Relaxed surfaces of FeSnB2O6 (R-3)

Miller indices refer to the conventional cell with roughly a = 4.8 Å, c = 15.1 Å. A slab's termination, or an adsorbate's site, needn't be the most stable one. Unless it was free, the lattice is the bulk crystal's, which may come from another functional.

A (10-11) slab (8 B, 4 Fe, 24 O and 4 Sn atoms), relaxed in r2SCAN with the first 14 atoms held:
40
Lattice="5.7592 0 0 1.8134 8.6186 0 0 0 22.1831" pbc="T T F"
O 4.681 1.056 10.083
B 3.288 4.118 10.111
O 2.708 5.365 10.083
B 7.075 8.428 10.111
O 1.896 1.627 10.91
O 5.682 5.936 10.91
Fe 5.755 2.638 11.092
Fe 3.782 6.948 11.092
O 3.856 3.65 11.273
O 1.883 7.959 11.273
B 2.463 1.159 12.072
O 1.07 4.221 12.1
B 6.249 5.468 12.072
O 4.857 8.53 12.1
O 4.322 0.908 7.09
O 3.408 7.421 7.061
Fe 0.215 0.091 7.19
O 5.128 5.946 7.871
B 4.273 7.022 7.99
O 1.466 1.741 8.062
Sn 3.245 1.005 8.672
B 1.596 2.931 8.695
O 2.962 3.245 9.011
O 7.14 7.667 8.984
O 6.335 3.708 9.109
Sn 6.606 5.722 9.163
O 4.369 7.783 9.221
O 3.196 6.112 12.962
Sn 6.718 8.173 13.02
O 5.175 1.569 13.074
O 2.79 2.032 13.172
O 6.184 6.229 13.199
B 4.155 2.346 13.488
Sn 2.506 4.271 13.511
O 4.285 3.536 14.121
B 3.292 6.873 14.193
O 2.437 7.949 14.312
Fe 5.537 5.186 14.994
O 1.429 4.369 15.093
O 4.157 6.474 15.122

A (10-11) slab with H2O added as an adsorbate (8 B, 4 Fe, 2 H, 25 O and 4 Sn atoms, net moment 0.2 μB), relaxed in r2SCAN with the first 23 atoms held:
43
Lattice="5.7592 0 0 1.8134 8.6186 0 0 0 22.1831" pbc="T T F"
O 4.322 0.908 5.84
O 3.408 7.421 5.811
Fe 0.215 0.091 5.94
O 5.128 5.946 6.621
B 4.273 7.022 6.74
O 1.466 1.741 6.812
Sn 3.245 1.005 7.422
B 1.596 2.931 7.445
O 7.14 7.667 7.734
O 2.962 3.245 7.761
O 6.335 3.708 7.859
Sn 6.606 5.722 7.913
O 4.369 7.783 7.971
O 4.681 1.056 8.833
O 2.708 5.365 8.833
B 3.288 4.118 8.861
B 7.075 8.428 8.861
O 1.896 1.627 9.66
O 5.682 5.936 9.66
Fe 5.755 2.638 9.842
Fe 3.782 6.948 9.842
O 3.856 3.65 10.023
O 1.883 7.959 10.023
B 2.559 1.179 10.728
O 0.967 4.15 10.803
B 6.138 5.393 10.819
O 4.829 8.495 10.91
O 3.159 6.098 11.683
O 5.254 1.492 11.85
O 2.897 2.036 11.841
Sn 6.698 8.096 11.772
O 6.103 6.148 11.951
Sn 2.563 4.187 12.108
B 4.262 2.325 12.219
O 4.373 3.533 12.807
B 3.237 6.762 12.964
O 2.323 7.791 13.171
O 1.494 4.238 13.698
Fe 5.644 5.167 13.811
O 4.091 6.351 13.887
H 7.218 7.082 14.87
O 6.465 6.611 15.264
H 5.758 7.258 15.371

A (10-11) slab with H2O added as an adsorbate (8 B, 4 Fe, 2 H, 25 O and 4 Sn atoms), relaxed in r2SCAN with the first 23 atoms held:
43
Lattice="5.7592 0 0 1.8134 8.6186 0 0 0 22.1831" pbc="T T F"
O 4.322 0.908 5.84
O 3.408 7.421 5.811
Fe 0.215 0.091 5.94
O 5.128 5.946 6.621
B 4.273 7.022 6.74
O 1.466 1.741 6.812
Sn 3.245 1.005 7.422
B 1.596 2.931 7.445
O 7.14 7.667 7.734
O 2.962 3.245 7.761
O 6.335 3.708 7.859
Sn 6.606 5.722 7.913
O 4.369 7.783 7.971
O 4.681 1.056 8.833
O 2.708 5.365 8.833
B 3.288 4.118 8.861
B 7.075 8.428 8.861
O 1.896 1.627 9.66
O 5.682 5.936 9.66
Fe 5.755 2.638 9.842
Fe 3.782 6.948 9.842
O 3.856 3.65 10.023
O 1.883 7.959 10.023
B 2.555 1.193 10.738
O 0.975 4.145 10.813
B 6.17 5.405 10.809
O 4.849 8.517 10.92
O 3.256 6.114 11.684
O 5.219 1.523 11.836
Sn 6.71 8.117 11.791
O 2.862 2.07 11.85
O 6.224 6.152 11.933
Sn 2.55 4.258 12.118
B 4.224 2.346 12.214
O 4.352 3.553 12.808
B 3.38 6.913 12.905
O 2.422 7.893 13.082
O 1.605 4.41 13.804
Fe 5.578 5.107 13.801
O 4.369 6.666 13.752
H 3.334 4.31 15.02
O 4.2 4.503 15.432
H 4.041 5.333 15.896

A (10-11) slab with NH3 added as an adsorbate (8 B, 4 Fe, 3 H, 1 N, 24 O and 4 Sn atoms, net moment 0.1 μB), relaxed in r2SCAN with the first 23 atoms held:
44
Lattice="5.7592 0 0 1.8134 8.6186 0 0 0 22.1831" pbc="T T F"
O 4.322 0.908 5.84
O 3.408 7.421 5.811
Fe 0.215 0.091 5.94
O 5.128 5.946 6.621
B 4.273 7.022 6.74
O 1.466 1.741 6.812
Sn 3.245 1.005 7.422
B 1.596 2.931 7.445
O 7.14 7.667 7.734
O 2.962 3.245 7.761
O 6.335 3.708 7.859
Sn 6.606 5.722 7.913
O 4.369 7.783 7.971
O 4.681 1.056 8.833
O 2.708 5.365 8.833
B 3.288 4.118 8.861
B 7.075 8.428 8.861
O 1.896 1.627 9.66
O 5.682 5.936 9.66
Fe 5.755 2.638 9.842
Fe 3.782 6.948 9.842
O 3.856 3.65 10.023
O 1.883 7.959 10.023
B 2.547 1.19 10.738
O 0.972 4.164 10.834
B 6.14 5.404 10.827
O 4.826 8.506 10.919
O 3.155 6.115 11.709
O 5.22 1.517 11.827
Sn 6.687 8.121 11.761
O 2.862 2.048 11.851
O 6.104 6.179 11.947
B 4.228 2.35 12.208
Sn 2.533 4.218 12.178
O 4.347 3.55 12.803
B 3.227 6.814 12.969
O 2.316 7.851 13.146
O 1.469 4.29 13.769
Fe 5.685 5.355 13.907
O 4.073 6.435 13.918
H 1.544 7.16 15.026
N 6.638 6.541 15.484
H 1.416 5.935 16.091
H 6.013 7.102 16.05

A (10-11) slab with NH3 added as an adsorbate (8 B, 4 Fe, 3 H, 1 N, 24 O and 4 Sn atoms), relaxed in r2SCAN with the first 23 atoms held:
44
Lattice="5.7592 0 0 1.8134 8.6186 0 0 0 22.1831" pbc="T T F"
O 4.322 0.908 5.84
O 3.408 7.421 5.811
Fe 0.215 0.091 5.94
O 5.128 5.946 6.621
B 4.273 7.022 6.74
O 1.466 1.741 6.812
Sn 3.245 1.005 7.422
B 1.596 2.931 7.445
O 7.14 7.667 7.734
O 2.962 3.245 7.761
O 6.335 3.708 7.859
Sn 6.606 5.722 7.913
O 4.369 7.783 7.971
O 4.681 1.056 8.833
O 2.708 5.365 8.833
B 3.288 4.118 8.861
B 7.075 8.428 8.861
O 1.896 1.627 9.66
O 5.682 5.936 9.66
Fe 5.755 2.638 9.842
Fe 3.782 6.948 9.842
O 3.856 3.65 10.023
O 1.883 7.959 10.023
B 2.552 1.191 10.737
O 0.973 4.148 10.818
B 6.161 5.403 10.814
O 4.842 8.514 10.921
O 3.232 6.121 11.692
O 5.219 1.519 11.833
Sn 6.705 8.113 11.784
O 2.86 2.065 11.85
O 6.194 6.154 11.939
Sn 2.548 4.255 12.129
B 4.223 2.345 12.206
O 4.353 3.547 12.807
B 3.346 6.896 12.926
O 2.396 7.886 13.103
O 1.587 4.396 13.801
Fe 5.586 5.124 13.822
O 4.311 6.621 13.791
H 3.494 4.362 15.198
N 4.458 4.382 15.536
H 4.696 3.446 15.841
H 4.478 4.99 16.345

A (10-11) slab (8 B, 4 Fe, 24 O and 4 Sn atoms), relaxed in r2SCAN with the first 23 atoms held:
40
Lattice="5.7592 0 0 1.8134 8.6186 0 0 0 22.1831" pbc="T T F"
O 4.322 0.908 5.84
O 3.408 7.421 5.811
Fe 0.215 0.091 5.94
O 5.128 5.946 6.621
B 4.273 7.022 6.74
O 1.466 1.741 6.812
Sn 3.245 1.005 7.422
B 1.596 2.931 7.445
O 7.14 7.667 7.734
O 2.962 3.245 7.761
O 6.335 3.708 7.859
Sn 6.606 5.722 7.913
O 4.369 7.783 7.971
O 4.681 1.056 8.833
O 2.708 5.365 8.833
B 3.288 4.118 8.861
B 7.075 8.428 8.861
O 1.896 1.627 9.66
O 5.682 5.936 9.66
Fe 5.755 2.638 9.842
Fe 3.782 6.948 9.842
O 3.856 3.65 10.023
O 1.883 7.959 10.023
B 2.554 1.188 10.736
O 0.96 4.158 10.826
B 6.148 5.41 10.82
O 4.847 8.512 10.919
O 3.172 6.084 11.688
O 5.218 1.527 11.847
Sn 6.718 8.125 11.783
O 2.858 2.057 11.851
O 6.136 6.179 11.942
B 4.215 2.338 12.233
Sn 2.512 4.216 12.171
O 4.317 3.534 12.854
B 3.271 6.806 12.951
O 2.394 7.861 13.106
Fe 5.548 5.124 13.722
O 1.45 4.314 13.766
O 4.151 6.402 13.859

A (10-11) slab (8 B, 4 Fe, 24 O and 4 Sn atoms), relaxed in HSE06+D4 with the first 23 atoms held:
40
Lattice="5.7592 0 0 1.8134 8.6186 0 0 0 22.1831" pbc="T T F"
O 4.322 0.908 5.84
O 3.408 7.421 5.811
Fe 0.215 0.091 5.94
O 5.128 5.946 6.621
B 4.273 7.022 6.74
O 1.466 1.741 6.812
Sn 3.245 1.005 7.422
B 1.596 2.931 7.445
O 7.14 7.667 7.734
O 2.962 3.245 7.761
O 6.335 3.708 7.859
Sn 6.606 5.722 7.913
O 4.369 7.783 7.971
O 4.681 1.056 8.833
O 2.708 5.365 8.833
B 3.288 4.118 8.861
B 7.075 8.428 8.861
O 1.896 1.627 9.66
O 5.682 5.936 9.66
Fe 5.755 2.638 9.842
Fe 3.782 6.948 9.842
O 3.856 3.65 10.023
O 1.883 7.959 10.023
B 2.549 1.198 10.736
O 0.964 4.176 10.836
B 6.152 5.421 10.819
O 4.853 8.53 10.925
O 3.147 6.08 11.698
O 5.183 1.527 11.848
O 2.834 2.07 11.846
Sn 6.707 8.133 11.761
O 6.123 6.202 11.926
B 4.186 2.348 12.219
Sn 2.488 4.228 12.192
O 4.293 3.545 12.828
B 3.244 6.818 12.944
O 2.361 7.87 13.083
Fe 5.522 5.149 13.728
O 1.435 4.323 13.773
O 4.123 6.441 13.855

A (10-11) slab with H2O added as an adsorbate (8 B, 4 Fe, 2 H, 25 O and 4 Sn atoms), relaxed in HSE06+D4 with the first 23 atoms held:
43
Lattice="5.7592 0 0 1.8134 8.6186 0 0 0 22.1831" pbc="T T F"
O 4.322 0.908 5.84
O 3.408 7.421 5.811
Fe 0.215 0.091 5.94
O 5.128 5.946 6.621
B 4.273 7.022 6.74
O 1.466 1.741 6.812
Sn 3.245 1.005 7.422
B 1.596 2.931 7.445
O 7.14 7.667 7.734
O 2.962 3.245 7.761
O 6.335 3.708 7.859
Sn 6.606 5.722 7.913
O 4.369 7.783 7.971
O 4.681 1.056 8.833
O 2.708 5.365 8.833
B 3.288 4.118 8.861
B 7.075 8.428 8.861
O 1.896 1.627 9.66
O 5.682 5.936 9.66
Fe 5.755 2.638 9.842
Fe 3.782 6.948 9.842
O 3.856 3.65 10.023
O 1.883 7.959 10.023
B 2.552 1.201 10.736
O 0.98 4.162 10.819
B 6.173 5.415 10.808
O 4.858 8.533 10.923
O 3.229 6.109 11.691
O 5.186 1.517 11.839
O 2.841 2.08 11.843
Sn 6.702 8.121 11.771
O 6.21 6.173 11.919
Sn 2.531 4.266 12.129
B 4.198 2.352 12.2
O 4.335 3.563 12.77
B 3.355 6.918 12.897
O 2.395 7.899 13.058
O 4.342 6.689 13.742
O 1.598 4.411 13.804
Fe 5.549 5.11 13.804
H 3.239 4.341 14.981
O 4.109 4.502 15.398
H 3.971 5.315 15.888

A (10-11) slab with NH3 added as an adsorbate (8 B, 4 Fe, 3 H, 1 N, 24 O and 4 Sn atoms), relaxed in HSE06+D4 with the first 23 atoms held:
44
Lattice="5.7592 0 0 1.8134 8.6186 0 0 0 22.1831" pbc="T T F"
O 4.322 0.908 5.84
O 3.408 7.421 5.811
Fe 0.215 0.091 5.94
O 5.128 5.946 6.621
B 4.273 7.022 6.74
O 1.466 1.741 6.812
Sn 3.245 1.005 7.422
B 1.596 2.931 7.445
O 7.14 7.667 7.734
O 2.962 3.245 7.761
O 6.335 3.708 7.859
Sn 6.606 5.722 7.913
O 4.369 7.783 7.971
O 4.681 1.056 8.833
O 2.708 5.365 8.833
B 3.288 4.118 8.861
B 7.075 8.428 8.861
O 1.896 1.627 9.66
O 5.682 5.936 9.66
Fe 5.755 2.638 9.842
Fe 3.782 6.948 9.842
O 3.856 3.65 10.023
O 1.883 7.959 10.023
B 2.547 1.199 10.737
O 0.98 4.168 10.829
B 6.165 5.416 10.815
O 4.85 8.531 10.925
O 3.204 6.117 11.697
O 5.183 1.517 11.831
O 2.836 2.077 11.842
Sn 6.695 8.12 11.762
O 6.18 6.18 11.925
Sn 2.527 4.267 12.149
B 4.193 2.352 12.19
O 4.329 3.555 12.778
B 3.317 6.907 12.915
O 2.364 7.897 13.076
O 1.581 4.402 13.809
Fe 5.559 5.138 13.836
O 4.279 6.652 13.779
H 3.429 4.382 15.175
N 4.385 4.409 15.535
H 4.618 3.481 15.864
H 4.389 5.037 16.328
